Relaxed structures from a DFT study of antisite disorder in NiSi (Pnma); long-range order parameter 0.90, where 1 is ordered and 0 random

They can include metastable forms, forms that only their symmetry keeps from distorting, and reference structures, such as a clean host or a free molecule. Many lattices were held, and may come from another functional. Learned potentials proposed many of the starting structures, and made any amorphous part.

A periodic cell (96 Ni and 96 Si atoms), relaxed in PBEsol with the lattice free:
192
Lattice="-0.0112 6.7403 -11.1478 -10.1639 -6.7483 -5.5888 -10.154 6.7497 5.5692" pbc="T T T"
Ni -10.247 -0.747 -14.97
Si -12.053 0.748 -14.403
Si -8.491 2.708 -13.495
Si -13.603 2.556 -13.435
Si -10.114 0.915 -12.893
Ni -15.217 4.272 -12.881
Ni -10.146 4.312 -12.902
Ni -5.008 4.259 -12.875
Ni -7.752 0.918 -12.24
Ni -12.691 4.247 -12.178
Ni -7.558 4.339 -12.227
Ni -12.415 1.026 -12.095
Si -11.144 -0.948 -11.643
Si -5.997 2.543 -11.63
Si -16.185 5.922 -11.578
Si -11.097 5.938 -11.58
Si -5.944 5.917 -11.581
Si -11.033 2.727 -11.502
Si -14.297 0.982 -10.856
Si -9.339 -2.618 -10.687
Si -9.278 4.33 -10.703
Si -4.146 4.194 -10.64
Si -14.367 4.263 -10.635
Ni -7.893 -0.937 -10.412
Si -9.033 0.927 -10.269
Ni -7.718 2.774 -10.226
Ni -2.58 5.882 -10.207
Ni -12.831 -0.816 -10.122
Ni -12.758 2.599 -10.055
Ni -17.864 5.929 -10.069
Ni -12.785 5.913 -10.053
Ni -7.654 5.884 -10.081
Ni -10.267 -0.856 -9.455
Ni -5.108 2.526 -9.451
Ni -15.3 2.56 -9.42
Ni -10.212 2.629 -9.363
Ni -10.211 5.934 -9.381
Ni -5.116 5.871 -9.379
Ni -15.336 5.954 -9.387
Ni -6.933 0.814 -8.992
Si -11.826 -2.465 -8.873
Si -11.803 0.855 -8.882
Si -16.891 4.201 -8.858
Si -6.703 7.568 -8.853
Si -6.663 4.192 -8.832
Si -11.798 4.27 -8.778
Si -16.92 7.638 -8.819
Si -11.818 7.599 -8.819
Si -1.874 4.429 -8.696
Si -8.333 -0.863 -8.118
Si -8.381 2.425 -7.958
Si -3.41 2.433 -7.922
Si -13.638 2.567 -7.87
Si -18.698 5.815 -7.86
Si -13.654 5.904 -7.861
Si -8.506 5.879 -7.865
Si -8.548 9.243 -7.86
Si -13.638 9.272 -7.864
Si -13.652 -0.851 -7.826
Ni -3.344 5.981 -7.706
Ni -10.096 0.793 -7.379
Ni -5.017 0.798 -7.351
Ni -4.985 4.028 -7.364
Ni -5.066 7.758 -7.354
Ni -10.095 10.983 -7.354
Ni -10.129 -2.454 -7.291
Ni -15.215 0.902 -7.332
Ni -15.252 4.233 -7.291
Ni -10.051 4.198 -7.328
Ni -10.106 7.545 -7.308
Ni -15.231 7.582 -7.302
Ni -12.646 -2.56 -6.67
Ni -12.668 0.842 -6.671
Ni -17.784 4.126 -6.659
Ni -7.604 0.741 -6.598
Ni -2.406 4.044 -6.553
Ni -12.7 4.241 -6.618
Ni -7.522 4.172 -6.635
Ni -12.679 7.564 -6.591
Ni -7.568 7.579 -6.608
Ni -12.657 10.966 -6.63
Ni -7.573 10.97 -6.611
Ni -7.63 -2.383 -6.519
Si -5.886 5.88 -6.456
Si -11.124 9.275 -6.248
Si -11.082 12.743 -6.18
Si -5.976 -0.823 -6.065
Si -6.013 2.402 -6.099
Si -11.029 2.517 -6.144
Si -11.06 5.841 -6.058
Si -11.06 -4.177 -6.03
Si -11.113 -0.81 -6.035
Si -16.203 2.55 -5.987
Si -16.193 5.917 -5.996
Si -6.02 9.313 -6.019
Si -14.316 -2.625 -5.178
Si -4.165 4.044 -5.227
Si -9.306 11.13 -5.194
Si -9.24 -5.846 -5.098
Si -9.274 0.837 -5.139
Si -4.109 0.805 -5.112
Si -14.315 1.004 -5.142
Si -9.194 4.183 -5.132
Si -9.235 7.463 -5.105
Si -9.298 -2.467 -5.036
Si -14.405 4.202 -5.014
Si -14.377 7.563 -5.043
Ni -12.699 2.573 -4.695
Ni -18.019 2.384 -4.636
Ni -2.538 2.519 -4.562
Ni -12.747 5.827 -4.552
Ni -7.437 5.858 -4.556
Ni -12.732 -4.181 -4.489
Ni -7.657 -4.165 -4.531
Ni -12.817 -0.799 -4.494
Ni -7.669 -0.807 -4.507
Ni -7.659 2.463 -4.545
Ni -12.613 9.269 -4.495
Ni -7.747 9.292 -4.525
Si -5.084 5.901 -4.042
Si -15.282 -0.815 -3.889
Ni -10.204 2.522 -3.878
Ni -10.213 5.782 -3.861
Si -10.277 9.401 -3.897
Ni -10.228 -4.22 -3.792
Ni -5.104 -0.843 -3.834
Ni -10.277 -0.743 -3.823
Si -0.17 2.253 -3.759
Ni -5.096 2.442 -3.849
Ni -15.353 2.52 -3.841
Ni -15.318 5.901 -3.841
Si -11.809 -2.475 -3.271
Si -6.667 -2.474 -3.28
Si -6.685 4.06 -3.27
Ni -17.082 4.213 -3.325
Si -11.805 7.43 -3.278
Si -6.734 7.67 -3.293
Ni -1.697 0.706 -3.174
Si -6.675 0.822 -3.243
Si -16.948 0.981 -3.237
Si -11.93 0.99 -3.21
Si -11.902 4.086 -3.202
Si -3.305 2.385 -2.407
Ni -13.51 2.496 -2.383
Si -8.468 5.805 -2.413
Si -8.554 -0.782 -2.349
Si -3.358 -0.754 -2.332
Si -8.545 2.483 -2.327
Si -18.533 2.715 -2.29
Si -13.639 5.824 -2.35
Si -8.529 9.195 -2.255
Si -13.545 -0.762 -2.209
Ni -4.979 4.051 -1.764
Ni -10.086 4.186 -1.768
Ni -15.225 4.273 -1.754
Ni -10.089 7.4 -1.773
Ni -10.141 10.864 -1.808
Ni -15.248 0.783 -1.735
Ni -5.009 0.839 -1.707
Ni -10.139 0.87 -1.735
Ni -20.143 0.995 -1.711
Ni -7.52 4.161 -1.073
Ni -12.623 7.488 -1.083
Ni -7.542 7.486 -1.108
Ni -7.569 0.823 -1.03
Ni -17.718 0.874 -1.045
Ni -12.619 4.245 -1.006
Ni -12.603 0.825 -0.925
Ni -2.505 0.906 -0.909
Si -5.952 5.842 -0.668
Si -16.155 2.595 -0.584
Si -11.058 9.122 -0.587
Si -11.111 2.556 -0.49
Si -5.973 2.464 -0.433
Si -11.069 5.814 -0.416
Si -14.367 4.187 0.408
Si -9.195 4.173 0.449
Si -9.235 7.356 0.39
Si -14.359 0.889 0.457
Si -9.259 0.852 0.48
Si -4.164 0.835 0.567
Ni -12.812 5.796 0.989
Ni -7.672 2.493 1.051
Ni -12.756 2.552 1.071
Ni -7.503 5.876 1.071
Ni -15.294 2.546 1.737
Ni -10.208 2.535 1.749
Ni -10.141 5.771 1.728
Ni -5.125 2.557 1.763
Si -11.802 4.244 2.31
Si -6.767 4.117 2.366
Si -8.507 5.94 3.266

A periodic cell (96 Ni and 96 Si atoms), relaxed in PBEsol with the lattice free:
192
Lattice="-0.0082 0.0046 -11.0826 -10.2239 -10.1183 -0.0035 -10.2076 10.1015 -0.0114" pbc="T T T"
Si -9.672 0.896 -10.887
Si -9.56 -2.558 -10.77
Si -14.475 4.066 -10.735
Si -9.36 4.245 -10.695
Si -9.353 -5.96 -10.594
Si -14.393 -5.785 -10.601
Si -4.275 -2.67 -10.605
Si -14.365 -2.455 -10.612
Si -19.613 0.794 -10.644
Si -4.313 0.851 -10.553
Si -14.664 0.989 -10.607
Si -9.335 7.634 -10.599
Si -12.286 2.446 -10.416
Ni -12.731 -0.844 -10.085
Ni -7.688 2.613 -10.089
Ni -7.796 -4.251 -10.015
Ni -12.805 -4.15 -10.026
Si -7.693 -1.072 -9.987
Ni -17.966 -0.8 -10
Ni -2.717 -0.842 -10.044
Ni -18.03 2.362 -10.049
Ni -2.678 2.524 -10.046
Ni -12.865 5.85 -10.036
Ni -7.731 5.991 -10.037
Ni -5.266 -0.96 -9.467
Ni -10.382 -7.625 -9.361
Ni -15.364 -4.14 -9.359
Ni -9.997 -0.833 -9.386
Ni -10.15 2.553 -9.407
Ni -5.167 2.657 -9.367
Ni -5.146 -4.428 -9.291
Ni -10.288 -4.24 -9.341
Ni -15.369 -0.82 -9.34
Ni -10.279 5.934 -9.349
Ni -10.327 9.274 -9.323
Ni -15.397 2.682 -9.192
Si -6.966 -6.001 -8.907
Si -6.739 0.916 -8.868
Si -11.892 -5.882 -8.827
Si -11.762 -2.451 -8.828
Si -11.689 0.689 -8.793
Si -1.755 0.828 -8.784
Si -11.786 4.232 -8.809
Si -6.749 4.319 -8.798
Si -11.902 7.585 -8.819
Si -6.701 -2.752 -8.664
Si -16.973 -2.462 -8.733
Si -16.954 0.837 -8.68
Si -13.444 2.395 -8.126
Si -8.694 -7.661 -7.869
Si -3.576 -0.953 -7.889
Si -13.635 -0.845 -7.882
Si -3.48 2.675 -7.859
Si -8.61 -4.323 -7.785
Si -13.649 -4.161 -7.84
Si -18.818 -0.837 -7.784
Si -8.522 2.592 -7.839
Si -13.624 5.913 -7.83
Si -8.597 5.983 -7.844
Si -8.55 -0.884 -7.596
Ni -15.18 -2.527 -7.37
Ni -15.072 0.921 -7.441
Ni -10.313 -9.294 -7.264
Ni -10.252 -5.964 -7.278
Ni -10.121 -2.567 -7.261
Ni -10.072 0.875 -7.262
Si -15.295 4.005 -7.263
Ni -10.141 4.24 -7.269
Ni -5.064 4.345 -7.26
Ni -10.248 7.619 -7.281
Ni -5.062 -2.63 -7.169
Si -5.109 0.89 -7.115
Ni -12.758 4.096 -6.677
Ni -7.619 -6.074 -6.633
Ni -12.757 -5.857 -6.565
Ni -17.87 -2.51 -6.576
Ni -12.651 -2.492 -6.593
Ni -12.609 0.844 -6.623
Ni -2.737 0.842 -6.613
Ni -17.984 0.869 -6.562
Ni -7.541 0.915 -6.602
Ni -7.618 4.329 -6.59
Ni -7.591 -2.668 -6.51
Ni -2.603 -2.508 -6.525
Si -11.179 5.901 -6.062
Si -11.253 -7.624 -6.009
Si -11.135 -4.221 -6.027
Si -16.226 -4.063 -6.028
Si -11.064 -0.85 -6.012
Si -1.045 -0.827 -6.008
Ni -16.129 -0.713 -6.016
Si -11.089 2.538 -5.991
Si -6.027 -4.3 -5.894
Si -6.038 -0.982 -5.881
Si -16.257 2.212 -5.926
Si -6.029 2.741 -5.922
Si -14.435 -2.329 -5.184
Si -14.421 0.687 -5.183
Si -9.43 -9.276 -5.05
Si -9.389 -6.048 -5.123
Si -9.312 4.305 -5.068
Si -9.351 7.65 -5.107
Si -14.436 -5.789 -5.03
Si -9.207 -2.645 -4.973
Si -9.314 0.898 -5.047
Si -4.298 -2.579 -4.871
Si -14.232 4.023 -4.935
Si -4.224 0.877 -4.795
Ni -7.803 -4.551 -4.609
Ni -7.808 -0.729 -4.599
Ni -12.834 -4.149 -4.521
Ni -18.024 -0.797 -4.519
Ni -2.701 -0.843 -4.466
Ni -2.692 2.563 -4.478
Ni -7.729 2.671 -4.474
Ni -12.813 5.855 -4.521
Ni -7.71 6.016 -4.521
Ni -7.754 -7.644 -4.45
Ni -12.707 -0.7 -4.423
Ni -12.753 2.27 -4.426
Ni -10.286 -4.328 -3.862
Ni -10.302 5.984 -3.865
Ni -10.331 -7.619 -3.764
Ni -5.095 -4.421 -3.83
Ni -15.346 -4.041 -3.836
Ni -10.233 -0.933 -3.817
Ni -15.338 2.407 -3.787
Ni -10.244 2.59 -3.794
Ni -10.371 9.269 -3.81
Ni -15.249 -0.858 -3.707
Ni -5.259 -0.802 -3.701
Ni -5.23 2.655 -3.732
Ni -6.835 -2.686 -3.46
Si -6.823 0.903 -3.35
Si -11.905 -5.889 -3.268
Si -11.848 -2.509 -3.253
Si -16.947 -2.393 -3.288
Si -11.86 4.144 -3.258
Si -6.721 4.39 -3.252
Si -6.729 -6.014 -3.166
Si -16.949 0.768 -3.215
Si -1.746 0.854 -3.217
Si -11.923 7.584 -3.25
Si -11.577 0.774 -2.869
Si -8.42 -1.369 -2.487
Si -8.455 -4.263 -2.438
Si -8.563 6.06 -2.357
Si -13.649 -4.115 -2.313
Si -18.867 -0.83 -2.346
Ni -9.158 0.746 -2.295
Si -8.606 2.898 -2.278
Si -13.605 5.837 -2.316
Si -8.583 -7.636 -2.207
Si -3.582 -0.864 -2.233
Si -13.571 -0.833 -2.192
Si -13.694 2.449 -2.233
Si -3.545 2.563 -2.241
Ni -10.121 -2.775 -1.852
Ni -15.251 0.737 -1.756
Ni -15.152 4.233 -1.827
Ni -10.147 4.496 -1.806
Ni -10.264 -9.289 -1.729
Ni -10.209 -5.916 -1.743
Ni -5.068 -2.774 -1.74
Ni -15.27 -2.473 -1.717
Ni -5.234 0.889 -1.652
Ni -5.03 4.415 -1.749
Ni -10.223 7.603 -1.729
Ni -12.752 -5.88 -1.062
Ni -10.867 2.279 -1.147
Ni -7.704 -5.904 -1.029
Ni -12.645 -2.534 -1.023
Ni -2.563 -2.526 -1.024
Ni -17.865 -2.431 -1.037
Ni -17.876 0.74 -1.037
Ni -2.628 0.84 -1.014
Ni -12.658 4.164 -1.031
Ni -7.576 4.41 -1.022
Ni -7.631 -2.704 -0.925
Ni -10.903 -0.622 -0.935
Ni -12.867 0.855 -0.887
Si -7.458 0.926 -0.811
Si -5.993 -1.064 -0.652
Si -11.207 -7.593 -0.501
Si -11.163 -4.281 -0.486
Si -0.993 -0.834 -0.451
Si -5.941 2.79 -0.478
Si -6.067 -4.389 -0.448
Si -16.23 -4.075 -0.438
Si -16.246 -0.828 -0.431
Ni -16.132 2.551 -0.43
Si -11.18 5.941 -0.443

A periodic cell (96 Ni and 96 Si atoms), relaxed in PBEsol with the lattice free:
192
Lattice="5.1283 0.0124 -11.0768 10.2592 6.6958 5.5324 5.1254 -13.3967 0.0135" pbc="T T T"
Si 6.067 -2.497 -10.605
Ni 7.639 -7.53 -10.066
Ni 7.647 -4.179 -10.049
Ni 7.626 -0.814 -10.04
Ni 10.189 -7.546 -9.361
Ni 10.265 -4.207 -9.396
Ni 10.189 -10.897 -9.347
Ni 5.068 -0.862 -9.344
Si 8.569 -9.216 -8.811
Si 8.61 -5.86 -8.785
Si 8.6 -2.504 -8.815
Si 8.603 0.873 -8.789
Si 13.68 -9.244 -8.725
Si 11.861 -10.863 -7.809
Si 11.847 -7.579 -7.764
Si 6.778 -7.544 -7.843
Si 6.791 -4.196 -7.816
Si 6.766 -0.81 -7.839
Ni 11.991 -0.839 -7.773
Si 11.849 -4.174 -7.716
Ni 10.251 -9.215 -7.383
Ni 15.429 -9.22 -7.257
Ni 10.284 -5.903 -7.264
Ni 10.252 -2.594 -7.336
Ni 5.223 -2.485 -7.262
Ni 5.181 0.862 -7.26
Ni 10.291 0.983 -7.287
Ni 15.423 -5.911 -7.221
Ni 7.758 -9.207 -6.568
Ni 12.868 -9.232 -6.576
Ni 7.767 -5.901 -6.578
Ni 12.85 -5.871 -6.566
Ni 7.745 -2.492 -6.59
Ni 7.731 0.86 -6.585
Ni 12.87 4.215 -6.609
Ni 13 -2.618 -6.496
Ni 12.994 0.987 -6.524
Si 9.387 -0.809 -6.28
Si 9.323 -4.214 -6.034
Si 14.405 -0.884 -5.961
Si 4.266 -0.796 -5.974
Si 9.31 2.553 -5.975
Si 14.472 5.864 -6.02
Si 9.452 -10.795 -5.922
Si 9.458 -7.636 -5.896
Si 14.444 -7.56 -5.949
Si 14.513 -4.248 -5.921
Si 14.484 2.657 -5.938
Si 11.182 -2.571 -5.23
Ni 10.97 -9.218 -5.076
Si 6.036 -5.853 -5.102
Si 6.076 -2.49 -5.066
Si 11.22 1.009 -5.14
Si 11.192 4.19 -5.063
Si 6.091 -9.209 -5.041
Si 11.165 -5.889 -5.026
Si 16.274 -5.902 -4.968
Si 16.314 -2.501 -5.049
Si 6.066 0.864 -5.047
Si 16.337 0.838 -4.943
Ni 12.704 -7.533 -4.577
Ni 12.699 -4.171 -4.584
Ni 7.669 -10.935 -4.486
Ni 17.935 -7.578 -4.467
Ni 7.653 -7.479 -4.487
Ni 7.632 -4.217 -4.527
Ni 17.906 -4.22 -4.503
Ni 2.526 -0.811 -4.475
Ni 7.786 -0.824 -4.52
Ni 7.623 2.5 -4.501
Ni 12.794 2.595 -4.528
Ni 12.741 -0.802 -4.442
Si 10.276 -0.816 -3.857
Ni 15.354 -7.597 -3.792
Ni 5.127 -7.522 -3.795
Ni 5.07 -4.181 -3.836
Ni 10.176 -4.171 -3.83
Ni 15.412 -4.15 -3.784
Ni 5.125 -0.822 -3.792
Ni 15.304 -0.826 -3.79
Ni 15.344 2.536 -3.787
Ni 10.173 2.592 -3.796
Ni 10.161 -10.955 -3.649
Ni 10.174 -7.474 -3.612
Si 8.569 -9.203 -3.335
Si 13.642 -9.149 -3.313
Si 13.759 -2.582 -3.294
Si 3.512 -2.485 -3.289
Si 18.879 -5.884 -3.23
Si 8.613 -5.817 -3.192
Si 8.527 -2.595 -3.23
Si 3.492 0.801 -3.194
Si 8.6 0.922 -3.236
Ni 13.669 -5.776 -3.109
Si 13.596 0.981 -3.148
Si 13.657 4.109 -3.099
Si 12.127 -7.217 -2.384
Si 11.948 -4.274 -2.436
Si 6.798 -10.899 -2.279
Si 17.06 -7.595 -2.271
Si 6.803 -7.51 -2.258
Si 6.728 -4.193 -2.332
Si 17.064 -4.208 -2.272
Si 6.835 -0.867 -2.305
Si 1.629 -0.831 -2.316
Si 6.843 2.422 -2.32
Ni 11.971 2.525 -2.184
Si 12.116 -0.869 -2.141
Ni 10.343 -2.325 -1.935
Si 10.443 -9.092 -1.828
Ni 10.298 0.638 -1.795
Ni 15.454 0.828 -1.763
Ni 5.185 -9.24 -1.71
Ni 5.165 -5.859 -1.749
Ni 15.543 -5.936 -1.712
Ni 10.289 -5.8 -1.66
Ni 5.169 -2.505 -1.743
Ni 15.456 -2.514 -1.735
Ni 5.21 0.798 -1.704
Ni 10.199 4.304 -1.745
Ni 12.76 -9.149 -1.106
Ni 12.909 -2.695 -1.059
Ni 7.733 -9.216 -1.049
Ni 18.057 -5.863 -1.019
Ni 7.735 -5.734 -0.978
Ni 7.734 -2.609 -1.01
Ni 2.622 -2.486 -1.044
Ni 2.588 0.812 -1.023
Ni 7.776 0.788 -1.041
Ni 13.02 0.769 -0.927
Ni 12.969 4.304 -0.905
Ni 12.778 -5.616 -0.766
Si 9.425 2.484 -0.636
Si 9.324 -10.927 -0.46
Si 4.172 -7.547 -0.516
Si 14.366 -7.456 -0.497
Si 4.196 -4.198 -0.492
Si 14.622 -4.243 -0.518
Si 9.682 -3.959 -0.48
Si 14.518 -0.889 -0.472
Si 4.194 -0.818 -0.463
Si 14.464 2.539 -0.536
Si 9.243 -7.484 -0.436
Si 9.382 -0.902 -0.394
Si 5.971 -5.953 0.426
Si 11.223 0.792 0.361
Si 11.139 4.161 0.4
Si 6.02 -12.577 0.497
Si 6.023 -9.24 0.48
Si 10.989 -5.968 0.539
Si 16.329 -5.897 0.477
Si 5.942 -2.426 0.461
Ni 10.976 -2.335 0.507
Si 6.068 0.821 0.487
Si 11.222 -9.227 0.55
Si 12.468 -3.968 0.929
Ni 7.609 -0.904 0.918
Ni 7.62 -10.89 1.028
Si 7.708 -4.163 1.007
Ni 12.852 -0.834 1.044
Ni 7.698 2.513 0.953
Ni 12.778 2.524 0.988
Ni 7.596 -7.58 1.068
Ni 12.742 -7.517 1.056
Ni 15.324 -7.556 1.72
Ni 15.383 -4.201 1.725
Ni 5.025 -0.802 1.736
Ni 10.213 2.384 1.698
Ni 5.07 2.532 1.7
Ni 10.157 -7.64 1.776
Ni 10.087 -4.251 1.816
Ni 10.119 -0.53 1.885
Si 8.642 4.163 2.242
Si 13.739 -5.847 2.291
Si 13.821 -2.498 2.29
Si 8.245 0.744 2.295
Si 13.737 0.844 2.267
Si 8.595 -5.987 2.386
Si 8.557 -2.314 2.432
Si 11.96 -0.96 3.135
Si 11.89 -7.556 3.243
Si 6.789 2.541 3.211
Si 11.976 2.615 3.152
Si 11.835 -4.242 3.319
Ni 15.42 -5.867 3.806
Ni 10.327 -2.53 3.816
Si 10.288 0.874 3.783
Ni 10.317 4.199 3.771
Ni 12.773 0.833 4.44
Ni 12.839 -5.903 4.52
Ni 12.865 -2.56 4.485
Si 14.457 -4.222 5.075
